Relaxed structures from a DFT study of these cases:
- a 2-atom Bi cluster on bare α-Al2O3(0001)
- a single Bi adatom on bare α-Al2O3(0001)
- a 3-atom Bi cluster on bare α-Al2O3(0001)
- a 4-atom Bi cluster on bare α-Al2O3(0001)
- a 5-atom Bi cluster on bare α-Al2O3(0001)
- a 6-atom Bi cluster on bare α-Al2O3(0001)

They can include metastable forms and reference structures, such as a clean host or a free molecule. Learned potentials proposed many of the starting structures, and made any amorphous part.

A slab (Al56Bi6O84), relaxed in r2SCAN+rVV10 with the first 35 atoms held:
146
Lattice="12.5758 0 0 -6.2879 10.891 0 0 0 25.3" pbc="T T F"
Al 0.001 0 2
Al 8.085 1.556 2
Al 3.594 3.112 2
Al -0.897 4.668 2
Al 7.187 6.224 2
Al 2.696 7.78 2
Al -1.796 9.336 2
O 11.002 0.59 2.137
O 1.299 1.069 2.137
O 3.871 1.453 2.137
O 6.511 2.146 2.137
O 9.383 2.625 2.137
O -0.621 3.009 2.137
O 2.019 3.702 2.137
O 4.892 4.181 2.137
O 7.464 4.565 2.137
O -2.472 5.258 2.137
O 0.401 5.737 2.137
O 2.972 6.121 2.137
O 5.612 6.814 2.137
O -4.091 7.293 2.137
O -1.519 7.677 2.137
O 1.121 8.369 2.137
O 3.994 8.848 2.137
O 6.565 9.233 2.137
O -3.37 9.925 2.137
O -0.498 10.404 2.137
O 2.074 10.789 2.137
Al 5.39 1.038 3.002
Al 0.899 2.593 3.002
Al 8.984 4.149 3.002
Al 4.492 5.705 3.002
Al 0.001 7.261 3.002
Al -4.49 8.817 3.002
Al 3.594 10.373 3.002
Al 2.694 0.516 3.283
Al 10.778 2.073 3.285
Al 6.292 3.624 3.282
Al 1.791 5.186 3.281
Al -2.692 6.744 3.285
Al 5.396 8.305 3.276
Al 0.898 9.858 3.285
O 4.282 0.072 4.28
O 6.784 0.572 4.278
O 9.591 0.937 4.281
O -0.214 1.621 4.272
O 2.297 2.114 4.275
O 5.095 2.511 4.301
O 7.869 3.174 4.283
O 10.387 3.673 4.286
O 0.612 4.047 4.283
O 3.383 4.724 4.286
O 5.898 5.233 4.279
O 8.706 5.595 4.277
O -1.103 6.285 4.288
O 1.42 6.778 4.301
O 4.194 7.15 4.274
O 6.966 7.824 4.284
O -3.087 8.335 4.284
O -0.282 8.71 4.29
O 2.473 9.405 4.273
O 4.989 9.893 4.267
O -4.778 10.265 4.27
Al 8.081 1.556 5.186
Al 3.563 3.094 5.194
Al -0.895 4.665 5.187
Al 7.219 6.211 5.177
Al 2.693 7.814 5.174
Al -1.793 9.344 5.186
Al 6.285 10.889 5.16
Al 4.496 5.707 5.472
Al 5.396 1.042 5.594
Al 0.885 2.584 5.587
Al 8.995 4.139 5.592
Al 0 7.258 5.597
Al -4.48 8.817 5.608
Al 3.589 10.391 5.612
O 3.799 8.73 6.434
O 6.558 9.436 6.421
O -3.173 9.821 6.449
O 8.351 0.112 6.46
O 11.193 0.482 6.45
O 1.114 0.97 6.463
O 3.885 1.682 6.487
O 6.681 2.043 6.493
O 9.201 2.525 6.487
O -0.613 3.212 6.488
O 2.186 3.573 6.475
O 7.486 4.77 6.476
O -2.299 5.146 6.493
O 0.225 5.64 6.495
O 5.73 6.677 6.502
O 8.277 7.179 6.475
O -1.51 7.88 6.494
O 1.315 8.242 6.488
O -0.674 10.316 6.491
O 4.713 4.184 6.55
O 3.072 6.277 6.56
Al 5.392 8.344 7.379
Al 2.676 0.487 7.471
Al 10.775 2.037 7.49
Al 6.324 3.622 7.524
Al 1.776 5.16 7.529
Al -2.711 6.763 7.506
Al 0.923 9.865 7.504
Al 6.279 10.866 7.736
Al 8.113 1.527 7.775
Al 3.566 3.079 7.81
Al -0.913 4.662 7.767
Al 7.21 6.227 7.773
Al 2.694 7.826 7.786
Al -1.82 9.329 7.772
Al 4.469 5.636 8.045
O -4.774 10.433 8.549
O 6.973 0.445 8.645
O 9.623 1.09 8.613
O -0.404 1.489 8.633
O 2.448 1.972 8.642
O 5.115 2.685 8.626
O 7.703 3.063 8.646
O -2.014 3.541 8.638
O 0.6 4.236 8.647
O 3.185 4.628 8.602
O 6.045 5.144 8.585
O -1.304 6.193 8.637
O 1.578 6.687 8.629
O 4.254 7.312 8.571
O 6.799 7.78 8.61
O -2.972 8.246 8.626
O -0.277 8.921 8.628
O 2.351 9.341 8.636
O 5.136 9.749 8.556
O -2.205 10.859 8.63
O 8.707 5.801 8.654
Al 5.393 1.025 8.752
Al 0.878 2.573 8.778
Al 8.993 4.14 8.785
Al -0.003 7.262 8.771
Al -4.496 8.857 9.172
Al 3.637 10.38 9.184
Bi 5.332 7.661 10.671
Bi -5.108 9.621 11.92
Bi 4.5 10.405 11.956
Bi 4.881 5.373 12.706
Bi 3.859 7.902 13.858
Bi 6.776 7.315 13.956

A slab (Al56Bi6O84), relaxed in r2SCAN+rVV10 with the first 35 atoms held:
146
Lattice="12.5758 0 0 -6.2879 10.891 0 0 0 25.3" pbc="T T F"
Al 0.001 0 2
Al 8.085 1.556 2
Al 3.594 3.112 2
Al -0.897 4.668 2
Al 7.187 6.224 2
Al 2.696 7.78 2
Al -1.796 9.336 2
O 11.002 0.59 2.137
O 1.299 1.069 2.137
O 3.871 1.453 2.137
O 6.511 2.146 2.137
O 9.383 2.625 2.137
O -0.621 3.009 2.137
O 2.019 3.702 2.137
O 4.892 4.181 2.137
O 7.464 4.565 2.137
O -2.472 5.258 2.137
O 0.401 5.737 2.137
O 2.972 6.121 2.137
O 5.612 6.814 2.137
O -4.091 7.293 2.137
O -1.519 7.677 2.137
O 1.121 8.369 2.137
O 3.994 8.848 2.137
O 6.565 9.233 2.137
O -3.37 9.925 2.137
O -0.498 10.404 2.137
O 2.074 10.789 2.137
Al 5.39 1.038 3.002
Al 0.899 2.593 3.002
Al 8.984 4.149 3.002
Al 4.492 5.705 3.002
Al 0.001 7.261 3.002
Al -4.49 8.817 3.002
Al 3.594 10.373 3.002
Al 2.701 0.519 3.285
Al 10.785 2.084 3.279
Al 6.289 3.635 3.287
Al 1.793 5.182 3.286
Al -2.696 6.743 3.293
Al 5.397 8.289 3.281
Al 0.889 9.854 3.284
O 4.295 0.064 4.279
O 6.819 0.555 4.304
O 9.585 0.927 4.285
O -0.235 1.599 4.288
O 2.297 2.112 4.278
O 5.112 2.491 4.285
O 7.865 3.182 4.277
O 10.379 3.668 4.277
O 0.604 4.04 4.278
O 3.382 4.739 4.28
O 5.886 5.24 4.276
O 8.698 5.6 4.278
O -1.112 6.289 4.283
O 1.396 6.776 4.281
O 4.193 7.18 4.301
O 6.968 7.842 4.282
O -3.084 8.337 4.286
O -0.285 8.713 4.291
O 2.483 9.39 4.288
O 4.995 9.907 4.275
O -4.763 10.263 4.268
Al 8.084 1.602 5.181
Al 3.593 3.112 5.175
Al -0.91 4.668 5.177
Al 7.194 6.22 5.184
Al 2.658 7.755 5.187
Al -1.796 9.339 5.195
Al -6.24 10.873 5.153
Al 3.596 10.372 5.455
Al 5.396 1.031 5.597
Al 0.897 2.6 5.611
Al 8.983 4.172 5.628
Al 4.495 5.705 5.583
Al -0.025 7.252 5.602
Al -4.473 8.802 5.627
O 1.067 0.957 6.449
O -0.637 3.21 6.45
O 2.209 3.606 6.441
O 6.549 9.454 6.439
O 3.886 1.659 6.467
O 6.712 2.016 6.487
O 9.194 2.506 6.457
O 4.715 4.101 6.49
O 7.455 4.783 6.461
O -2.282 5.155 6.473
O 0.212 5.637 6.488
O 2.993 6.352 6.498
O 5.777 6.707 6.481
O 8.297 7.175 6.468
O -1.517 7.878 6.514
O 1.29 8.242 6.48
O 3.824 8.855 6.548
O -3.175 9.825 6.457
O -0.667 10.309 6.5
O 8.475 0.048 6.581
O 11.075 0.421 6.577
Al 10.776 2.136 7.442
Al 5.465 8.273 7.448
Al 2.681 0.511 7.478
Al 6.319 3.655 7.495
Al 1.765 5.144 7.49
Al -2.726 6.739 7.527
Al 0.859 9.829 7.543
Al 3.577 3.099 7.746
Al 0.044 0 7.754
Al 8.083 1.61 7.807
Al -0.922 4.65 7.762
Al 7.228 6.237 7.787
Al 2.662 7.753 7.794
Al -1.856 9.32 7.794
Al 3.549 10.351 7.953
O 6.966 0.466 8.638
O 9.648 1.098 8.625
O -0.398 1.538 8.629
O 2.431 2.004 8.55
O 5.115 2.705 8.613
O 7.724 3.127 8.625
O 10.511 3.549 8.611
O 0.602 4.196 8.595
O 3.178 4.627 8.623
O 6.081 5.133 8.636
O 8.719 5.773 8.631
O 4.23 7.358 8.617
O 6.823 7.792 8.607
O 2.312 9.307 8.595
O 5.114 9.779 8.62
O -4.759 10.443 8.566
O -2.204 10.869 8.636
Al 4.493 5.68 8.706
O -1.307 6.165 8.672
O 1.552 6.648 8.651
O -2.987 8.239 8.651
O -0.309 8.908 8.659
Al 5.382 1.045 8.774
Al -0.022 7.249 8.806
Al 0.937 2.595 9.162
Al 8.985 4.173 9.203
Al -4.509 8.861 9.231
Bi 10.788 1.232 10.752
Bi 4.757 9.008 10.846
Bi -0.801 4.564 11.821
Bi 0.986 2.119 11.907
Bi 9.102 3.587 11.983
Bi -5.259 9.656 11.956

A slab (Al56Bi6O84), relaxed in r2SCAN+rVV10 with the first 35 atoms held:
146
Lattice="12.5758 0 0 -6.2879 10.891 0 0 0 25.3" pbc="T T F"
Al 0.001 0 2
Al 8.085 1.556 2
Al 3.594 3.112 2
Al -0.897 4.668 2
Al 7.187 6.224 2
Al 2.696 7.78 2
Al -1.796 9.336 2
O 11.002 0.59 2.137
O 1.299 1.069 2.137
O 3.871 1.453 2.137
O 6.511 2.146 2.137
O 9.383 2.625 2.137
O -0.621 3.009 2.137
O 2.019 3.702 2.137
O 4.892 4.181 2.137
O 7.464 4.565 2.137
O -2.472 5.258 2.137
O 0.401 5.737 2.137
O 2.972 6.121 2.137
O 5.612 6.814 2.137
O -4.091 7.293 2.137
O -1.519 7.677 2.137
O 1.121 8.369 2.137
O 3.994 8.848 2.137
O 6.565 9.233 2.137
O -3.37 9.925 2.137
O -0.498 10.404 2.137
O 2.074 10.789 2.137
Al 5.39 1.038 3.002
Al 0.899 2.593 3.002
Al 8.984 4.149 3.002
Al 4.492 5.705 3.002
Al 0.001 7.261 3.002
Al -4.49 8.817 3.002
Al 3.594 10.373 3.002
Al 2.693 0.518 3.289
Al 10.784 2.067 3.283
Al 6.284 3.627 3.284
Al 1.797 5.185 3.283
Al -2.691 6.749 3.286
Al 5.395 8.305 3.283
Al 0.896 9.855 3.284
O 4.28 0.069 4.28
O 6.78 0.565 4.273
O 9.583 0.955 4.289
O -0.213 1.623 4.272
O 2.301 2.111 4.277
O 5.098 2.51 4.296
O 7.874 3.171 4.282
O 10.386 3.685 4.282
O 0.623 4.043 4.272
O 3.395 4.728 4.28
O 5.917 5.232 4.303
O 8.7 5.599 4.293
O -1.124 6.266 4.298
O 1.412 6.776 4.295
O 4.202 7.149 4.279
O 6.964 7.832 4.286
O -3.092 8.332 4.285
O -0.291 8.704 4.282
O 2.471 9.409 4.273
O 4.989 9.899 4.266
O -4.779 10.261 4.271
Al 8.053 1.541 5.186
Al 3.569 3.103 5.196
Al -0.856 4.643 5.175
Al 7.21 6.245 5.211
Al 2.692 7.807 5.177
Al -1.801 9.34 5.181
Al 6.288 10.888 5.164
Al 8.987 4.139 5.493
Al 4.502 5.707 5.505
Al 5.378 1.042 5.601
Al 0.904 2.571 5.624
Al -0.009 7.259 5.599
Al -4.486 8.833 5.624
Al 3.59 10.388 5.609
O 11.193 0.494 6.429
O 2.205 3.587 6.447
O 3.795 8.739 6.424
O 8.363 0.143 6.465
O 1.117 0.938 6.456
O 3.88 1.682 6.491
O 6.68 2.038 6.476
O 9.219 2.606 6.536
O -0.636 3.226 6.452
O 7.556 4.732 6.539
O 0.191 5.629 6.471
O 3.056 6.284 6.543
O 5.764 6.689 6.526
O 8.257 7.203 6.5
O -1.52 7.873 6.48
O 1.306 8.245 6.471
O 6.559 9.433 6.455
O -3.178 9.835 6.458
O -0.674 10.312 6.483
O 4.722 4.175 6.551
O -2.392 5.077 6.607
Al 10.833 2.022 7.44
Al 5.359 8.368 7.429
Al 2.662 0.508 7.501
Al 1.776 5.144 7.511
Al -2.716 6.787 7.547
Al 0.915 9.863 7.491
Al 6.289 3.612 7.559
Al -6.276 10.886 7.748
Al 8.094 1.537 7.791
Al 3.534 3.078 7.813
Al -0.874 4.651 7.788
Al 7.194 6.278 7.847
Al 2.694 7.818 7.782
Al -1.81 9.347 7.753
Al 8.965 4.187 8.091
Al 4.456 5.671 8.151
O 5.121 9.805 8.538
O 6.962 0.451 8.648
O 9.641 1.113 8.6
O -0.362 1.545 8.593
O 2.408 1.981 8.627
O 5.093 2.681 8.641
O 7.723 3.09 8.598
O 0.621 4.206 8.585
O 3.174 4.629 8.608
O 6.039 5.149 8.599
O 8.711 5.811 8.632
O -1.286 6.187 8.634
O 1.567 6.681 8.61
O 4.25 7.353 8.572
O -2.937 8.258 8.598
O -0.278 8.925 8.618
O 2.324 9.348 8.592
O -4.782 10.421 8.632
O -2.209 10.862 8.637
O 10.523 3.529 8.671
Al 5.382 1.029 8.804
Al -0.002 7.27 8.805
O 6.782 7.807 8.766
Al 0.898 2.611 9.19
Al 3.602 10.366 9.164
Al -4.407 8.845 9.262
Bi 10.308 2.64 10.863
Bi 5.705 7.566 10.902
Bi 0.654 0.217 11.479
Bi 0.396 3.211 11.902
Bi 4.145 10.229 11.853
Bi -4.294 8.461 12.045

A slab (Al56Bi6O84), relaxed in r2SCAN+rVV10 with the first 35 atoms held:
146
Lattice="12.5758 0 0 -6.2879 10.891 0 0 0 25.3" pbc="T T F"
Al 0.001 0 2
Al 8.085 1.556 2
Al 3.594 3.112 2
Al -0.897 4.668 2
Al 7.187 6.224 2
Al 2.696 7.78 2
Al -1.796 9.336 2
O 11.002 0.59 2.137
O 1.299 1.069 2.137
O 3.871 1.453 2.137
O 6.511 2.146 2.137
O 9.383 2.625 2.137
O -0.621 3.009 2.137
O 2.019 3.702 2.137
O 4.892 4.181 2.137
O 7.464 4.565 2.137
O -2.472 5.258 2.137
O 0.401 5.737 2.137
O 2.972 6.121 2.137
O 5.612 6.814 2.137
O -4.091 7.293 2.137
O -1.519 7.677 2.137
O 1.121 8.369 2.137
O 3.994 8.848 2.137
O 6.565 9.233 2.137
O -3.37 9.925 2.137
O -0.498 10.404 2.137
O 2.074 10.789 2.137
Al 5.39 1.038 3.002
Al 0.899 2.593 3.002
Al 8.984 4.149 3.002
Al 4.492 5.705 3.002
Al 0.001 7.261 3.002
Al -4.49 8.817 3.002
Al 3.594 10.373 3.002
Al 2.69 0.519 3.285
Al 10.782 2.075 3.284
Al 6.293 3.635 3.281
Al 1.797 5.189 3.286
Al -2.696 6.74 3.287
Al 5.39 8.299 3.288
Al 0.903 9.849 3.282
O 4.278 0.058 4.287
O 6.788 0.567 4.272
O 9.603 0.928 4.266
O -0.201 1.62 4.278
O 2.318 2.114 4.299
O 5.093 2.489 4.284
O 7.857 3.164 4.284
O 10.386 3.672 4.278
O 0.617 4.046 4.285
O 3.375 4.734 4.282
O 5.887 5.228 4.277
O 8.693 5.598 4.28
O -1.108 6.294 4.28
O 1.401 6.792 4.284
O 4.204 7.154 4.279
O 6.971 7.838 4.288
O -3.093 8.335 4.284
O -0.294 8.729 4.299
O 2.478 9.396 4.276
O 4.999 9.892 4.281
O -4.777 10.268 4.284
Al 0 0.001 5.181
Al 8.112 1.542 5.159
Al 3.595 3.138 5.193
Al -0.9 4.672 5.175
Al 7.182 6.215 5.182
Al 2.701 7.785 5.179
Al -1.82 9.324 5.196
Al 5.393 1.037 5.497
Al 0.903 2.588 5.586
Al 8.98 4.151 5.611
Al 4.491 5.718 5.585
Al 0.004 7.268 5.587
Al -4.502 8.807 5.592
Al 3.604 10.368 5.612
O 8.36 0.111 6.438
O 9.184 2.508 6.437
O 11.197 0.488 6.454
O 1.123 0.978 6.495
O 3.948 1.623 6.543
O 6.62 2.002 6.517
O -0.604 3.213 6.478
O 2.205 3.576 6.489
O 4.699 4.097 6.479
O 7.452 4.778 6.458
O -2.283 5.155 6.456
O 0.221 5.652 6.483
O 2.983 6.327 6.486
O 5.778 6.699 6.494
O 8.301 7.19 6.49
O -1.499 7.899 6.498
O 1.294 8.267 6.487
O 3.808 8.736 6.461
O 6.572 9.437 6.488
O -3.204 9.797 6.48
O -0.679 10.383 6.535
Al 2.673 0.495 7.52
Al 10.765 2.07 7.462
Al 6.298 3.653 7.481
Al 1.795 5.198 7.483
Al -2.706 6.713 7.495
Al 5.378 8.31 7.491
Al 0.944 9.859 7.489
Al 8.12 1.555 7.736
Al 3.598 3.126 7.803
Al -0.92 4.661 7.753
Al 7.201 6.209 7.769
Al 2.708 7.806 7.765
Al -1.807 9.32 7.802
Al 6.254 10.887 7.767
Al 5.373 1.037 8.149
O 6.955 0.468 8.588
O 9.619 1.117 8.575
O -0.414 1.526 8.639
O 2.465 2.007 8.63
O 5.139 2.687 8.604
O 7.721 3.097 8.565
O -2.049 3.556 8.584
O 0.612 4.259 8.62
O 3.191 4.648 8.643
O 6.068 5.115 8.645
O 8.711 5.761 8.625
O -1.299 6.186 8.631
O 1.586 6.685 8.626
O 4.213 7.375 8.641
O 6.781 7.736 8.634
O -2.929 8.208 8.645
O -0.26 8.921 8.634
O 2.332 9.336 8.619
O 5.129 9.791 8.62
O -4.795 10.465 8.641
O -2.193 10.864 8.601
Al 0.889 2.596 8.725
Al 4.493 5.718 8.739
Al 0.003 7.255 8.733
Al -4.503 8.808 8.775
Al 8.992 4.134 9.095
Al 3.598 10.397 9.1
Bi 7.48 0.012 11.313
Bi 6.92 3.025 11.342
Bi 10.482 0.563 11.844
Bi 9.937 3.56 11.861
Bi 8.597 0.186 14.157
Bi 8.017 3.172 14.169

A slab (Al56Bi6O84), relaxed in r2SCAN+rVV10 with the first 35 atoms held:
146
Lattice="12.5758 0 0 -6.2879 10.891 0 0 0 25.3" pbc="T T F"
Al 0.001 0 2
Al 8.085 1.556 2
Al 3.594 3.112 2
Al -0.897 4.668 2
Al 7.187 6.224 2
Al 2.696 7.78 2
Al -1.796 9.336 2
O 11.002 0.59 2.137
O 1.299 1.069 2.137
O 3.871 1.453 2.137
O 6.511 2.146 2.137
O 9.383 2.625 2.137
O -0.621 3.009 2.137
O 2.019 3.702 2.137
O 4.892 4.181 2.137
O 7.464 4.565 2.137
O -2.472 5.258 2.137
O 0.401 5.737 2.137
O 2.972 6.121 2.137
O 5.612 6.814 2.137
O -4.091 7.293 2.137
O -1.519 7.677 2.137
O 1.121 8.369 2.137
O 3.994 8.848 2.137
O 6.565 9.233 2.137
O -3.37 9.925 2.137
O -0.498 10.404 2.137
O 2.074 10.789 2.137
Al 5.39 1.038 3.002
Al 0.899 2.593 3.002
Al 8.984 4.149 3.002
Al 4.492 5.705 3.002
Al 0.001 7.261 3.002
Al -4.49 8.817 3.002
Al 3.594 10.373 3.002
Al 2.695 0.519 3.289
Al 10.783 2.067 3.284
Al 6.28 3.631 3.283
Al 1.804 5.186 3.287
Al -2.691 6.75 3.278
Al 5.387 8.3 3.286
Al 0.898 9.852 3.285
O 4.278 0.063 4.277
O 6.788 0.554 4.28
O 9.584 0.954 4.301
O -0.216 1.621 4.284
O 2.303 2.116 4.286
O 5.106 2.482 4.276
O 7.875 3.168 4.289
O 10.389 3.68 4.284
O 0.618 4.045 4.281
O 3.387 4.726 4.279
O 5.92 5.218 4.293
O 8.686 5.596 4.277
O -1.125 6.269 4.296
O 1.392 6.784 4.278
O 4.211 7.155 4.276
O 6.974 7.856 4.268
O -3.088 8.336 4.279
O -0.293 8.708 4.279
O 2.476 9.401 4.284
O 4.987 9.908 4.277
O -4.779 10.274 4.282
Al 8.052 1.539 5.198
Al 3.604 3.11 5.187
Al -0.866 4.652 5.187
Al 7.181 6.268 5.163
Al 2.703 7.773 5.178
Al -1.801 9.342 5.172
Al 6.285 10.89 5.185
Al 8.983 4.151 5.47
Al 5.378 1.034 5.595
Al 0.913 2.584 5.595
Al 4.494 5.691 5.628
Al 0.005 7.26 5.576
Al -4.496 8.833 5.614
Al 3.595 10.377 5.593
O 2.961 6.335 6.441
O 5.827 6.692 6.437
O 8.373 0.125 6.488
O 11.171 0.488 6.491
O 1.115 0.97 6.489
O 3.88 1.649 6.495
O 6.679 2.018 6.484
O 9.202 2.624 6.55
O -0.602 3.222 6.477
O 2.194 3.589 6.485
O 4.721 4.049 6.457
O -2.381 5.117 6.533
O 0.189 5.644 6.498
O 8.298 7.174 6.45
O -1.51 7.876 6.469
O 1.279 8.252 6.485
O 3.809 8.758 6.472
O 6.555 9.447 6.462
O -3.181 9.818 6.462
O -0.685 10.305 6.482
O 7.585 4.719 6.583
Al -2.711 6.793 7.421
Al 2.688 0.506 7.493
Al 10.808 2.061 7.53
Al 6.247 3.623 7.547
Al 1.844 5.186 7.5
Al 5.395 8.28 7.487
Al 0.891 9.84 7.48
Al 8.055 1.536 7.816
Al 3.599 3.136 7.777
Al -0.88 4.652 7.79
Al 7.129 6.243 7.772
Al 2.729 7.751 7.758
Al -1.825 9.338 7.758
Al -6.273 10.864 7.77
Al 8.957 4.094 8.018
O 6.944 0.421 8.65
O 9.604 1.118 8.627
O -0.379 1.514 8.644
O 2.482 2.002 8.635
O 7.681 3.085 8.612
O -2.056 3.578 8.591
O 3.238 4.671 8.596
O 6.017 5.131 8.579
O 8.72 5.769 8.635
O -1.314 6.208 8.612
O 1.583 6.665 8.625
O 4.241 7.321 8.57
O 6.806 7.763 8.605
O -2.966 8.22 8.584
O -0.302 8.916 8.62
O 2.292 9.286 8.615
O 5.172 9.772 8.637
O -4.76 10.438 8.624
O -2.211 10.841 8.649
O 5.097 2.679 8.667
O 0.631 4.251 8.652
Al 0.014 7.264 8.693
Al 5.371 1.02 8.788
Al 0.913 2.59 8.796
Al 3.593 10.35 8.769
Al -4.511 8.809 9.094
Al 4.498 5.721 9.207
Bi -3.164 5.886 10.803
Bi -3.892 8.603 11.918
Bi 4.625 5.643 11.955
Bi 7.252 4.249 12.068
Bi 5.827 8.191 12.91
Bi 8.025 6.495 14.024

A slab (Al56Bi6O84), relaxed in PBEsol with the first 35 atoms held:
146
Lattice="12.5758 0 0 -6.2879 10.891 0 0 0 25.3" pbc="T T F"
Al 0.001 0 2
Al 8.085 1.556 2
Al 3.594 3.112 2
Al -0.897 4.668 2
Al 7.187 6.224 2
Al 2.696 7.78 2
Al -1.796 9.336 2
O 11.002 0.59 2.137
O 1.299 1.069 2.137
O 3.871 1.453 2.137
O 6.511 2.146 2.137
O 9.383 2.625 2.137
O -0.621 3.009 2.137
O 2.019 3.702 2.137
O 4.892 4.181 2.137
O 7.464 4.565 2.137
O -2.472 5.258 2.137
O 0.401 5.737 2.137
O 2.972 6.121 2.137
O 5.612 6.814 2.137
O -4.091 7.293 2.137
O -1.519 7.677 2.137
O 1.121 8.369 2.137
O 3.994 8.848 2.137
O 6.565 9.233 2.137
O -3.37 9.925 2.137
O -0.498 10.404 2.137
O 2.074 10.789 2.137
Al 5.39 1.038 3.002
Al 0.899 2.593 3.002
Al 8.984 4.149 3.002
Al 4.492 5.705 3.002
Al 0.001 7.261 3.002
Al -4.49 8.817 3.002
Al 3.594 10.373 3.002
Al 2.701 0.518 3.296
Al 10.784 2.085 3.29
Al 6.29 3.635 3.297
Al 1.793 5.182 3.297
Al -2.697 6.743 3.304
Al 5.398 8.289 3.292
Al 0.889 9.854 3.295
O 4.294 0.067 4.287
O 6.817 0.555 4.313
O 9.587 0.928 4.29
O -0.235 1.6 4.297
O 2.296 2.111 4.287
O 5.111 2.493 4.295
O 7.864 3.183 4.286
O 10.378 3.667 4.285
O 0.605 4.042 4.288
O 3.381 4.741 4.288
O 5.886 5.24 4.284
O 8.699 5.599 4.285
O -1.112 6.291 4.292
O 1.396 6.774 4.292
O 4.195 7.18 4.31
O 6.967 7.841 4.292
O -3.083 8.335 4.296
O -0.285 8.714 4.301
O 2.48 9.39 4.296
O 4.995 9.905 4.281
O -4.76 10.261 4.276
Al 8.085 1.6 5.195
Al 3.591 3.114 5.188
Al -0.911 4.667 5.19
Al 7.196 6.218 5.199
Al 2.66 7.757 5.2
Al -1.797 9.341 5.208
Al -6.24 10.872 5.164
Al 3.597 10.372 5.467
Al 5.396 1.033 5.607
Al 0.896 2.6 5.627
Al 8.984 4.171 5.643
Al 4.496 5.705 5.59
Al -0.025 7.252 5.613
Al -4.472 8.8 5.641
O 1.071 0.955 6.465
O 3.885 1.659 6.488
O 6.708 2.018 6.508
O 9.193 2.505 6.474
O -0.638 3.211 6.468
O 2.21 3.606 6.458
O 4.715 4.108 6.513
O 7.454 4.782 6.479
O -2.281 5.157 6.491
O 0.214 5.641 6.51
O 2.998 6.349 6.521
O 5.772 6.704 6.505
O 8.297 7.172 6.489
O -1.515 7.876 6.538
O 1.289 8.242 6.5
O 6.55 9.453 6.456
O -3.175 9.825 6.474
O -0.668 10.315 6.521
O 8.472 0.048 6.594
O 11.078 0.422 6.592
O 3.823 8.851 6.562
Al 2.679 0.511 7.502
Al 10.774 2.135 7.468
Al 6.324 3.656 7.523
Al 1.765 5.143 7.516
Al 5.466 8.276 7.473
Al -2.729 6.736 7.557
Al 0.861 9.832 7.567
Al 0.046 -0.001 7.774
Al 8.088 1.611 7.834
Al 3.574 3.101 7.772
Al -0.925 4.648 7.787
Al 7.231 6.233 7.815
Al 2.663 7.757 7.82
Al -1.86 9.32 7.82
Al 3.549 10.351 7.977
O 2.431 2.002 8.585
O 5.116 2.716 8.643
O 10.517 3.541 8.645
O 0.601 4.204 8.631
Al 4.494 5.68 8.649
O 6.818 7.79 8.639
O 2.309 9.308 8.629
O 5.119 9.777 8.646
O -4.759 10.448 8.599
O 6.976 0.461 8.669
Al 5.383 1.045 8.739
O 9.65 1.098 8.653
O -0.401 1.535 8.659
O 7.722 3.125 8.664
O 3.169 4.624 8.657
O 6.089 5.127 8.671
O 8.72 5.774 8.673
O -1.318 6.161 8.706
O 1.56 6.644 8.681
O 4.233 7.37 8.651
O -2.988 8.235 8.684
O -0.308 8.92 8.691
O -2.215 10.866 8.669
Al -0.024 7.25 8.77
Al 0.934 2.599 9.204
Al 8.992 4.168 9.255
Al -4.514 8.862 9.274
Bi 10.835 1.207 10.776
Bi 4.753 8.993 10.857
Bi 1.033 2.06 11.945
Bi -0.766 4.477 11.926
Bi 9.133 3.513 12.02
Bi -5.283 9.668 11.991
